Relaxed crystal structures

Zr3B4Se (R-3m), relaxed in r2SCAN:
{"group": "R-3m", "cell": {"a": 3.26, "c": 32.691}, "sites": [["Zr", "3a", 0, 0, 0], ["Zr", "6c", 0, 0, 0.1048], ["B", "6c", 0, 0, 0.3867], ["B", "6c", 0, 0, 0.2799], ["Se", "3b", 0, 0, 0.5]]}

Zr4SeS3 (P-6m2), relaxed in r2SCAN:
{"group": "P-6m2", "cell": {"a": 3.484, "c": 14.028}, "sites": [["Zr", "2g", 0, 0, 0.1228], ["Zr", "2g", 0, 0, 0.368], ["S", "1c", "1/3", "2/3", 0], ["S", "2h", "1/3", "2/3", 0.2456], ["Se", "1d", "1/3", "2/3", 0.5]]}

Nb3B4Se (P-6m2), relaxed in r2SCAN:
{"group": "P-6m2", "cell": {"a": 3.179, "c": 10.274}, "sites": [["Nb", "1a", 0, 0, 0], ["Nb", "2g", 0, 0, 0.309], ["B", "2h", "1/3", "2/3", 0.1604], ["B", "2i", "2/3", "1/3", 0.1581], ["Se", "1d", "1/3", "2/3", 0.5]]}

Zr3Be4Se (P-6m2), relaxed in r2SCAN:
{"group": "P-6m2", "cell": {"a": 3.746, "c": 10.086}, "sites": [["Zr", "1a", 0, 0, 0], ["Zr", "2g", 0, 0, 0.3247], ["Be", "2h", "1/3", "2/3", 0.1485], ["Be", "2i", "2/3", "1/3", 0.1705], ["Se", "1d", "1/3", "2/3", 0.5]]}

Zr3B4Se (P-6m2), relaxed in PBEsol:
{"group": "P-6m2", "cell": {"a": 3.236, "c": 10.731}, "sites": [["Zr", "1a", 0, 0, 0], ["Zr", "2g", 0, 0, 0.3175], ["B", "2h", "1/3", "2/3", 0.1609], ["B", "2i", "2/3", "1/3", 0.1614], ["Se", "1d", "1/3", "2/3", 0.5]]}

Sc3B4Se (R-3m), relaxed in PBEsol:
{"group": "R-3m", "cell": {"a": 3.233, "c": 31.661}, "sites": [["Sc", "3a", 0, 0, 0], ["Sc", "6c", 0, 0, 0.1072], ["B", "6c", 0, 0, 0.3875], ["B", "6c", 0, 0, 0.2781], ["Se", "3b", 0, 0, 0.5]]}

Nb4SeS3 (P-6m2), relaxed in r2SCAN:
{"group": "P-6m2", "cell": {"a": 3.331, "c": 13.453}, "sites": [["Nb", "2g", 0, 0, 0.1229], ["Nb", "2g", 0, 0, 0.365], ["S", "1c", "1/3", "2/3", 0], ["S", "2h", "1/3", "2/3", 0.2442], ["Se", "1d", "1/3", "2/3", 0.5]]}

Sc4SeS3 (Pm-3m), relaxed in r2SCAN:
{"group": "Pm-3m", "cell": {"a": 5.277}, "sites": [["Sc", "1b", 0.5, 0.5, 0.5], ["Sc", "3d", 0.5, 0, 0], ["S", "3c", 0, 0.5, 0.5], ["Se", "1a", 0, 0, 0]]}
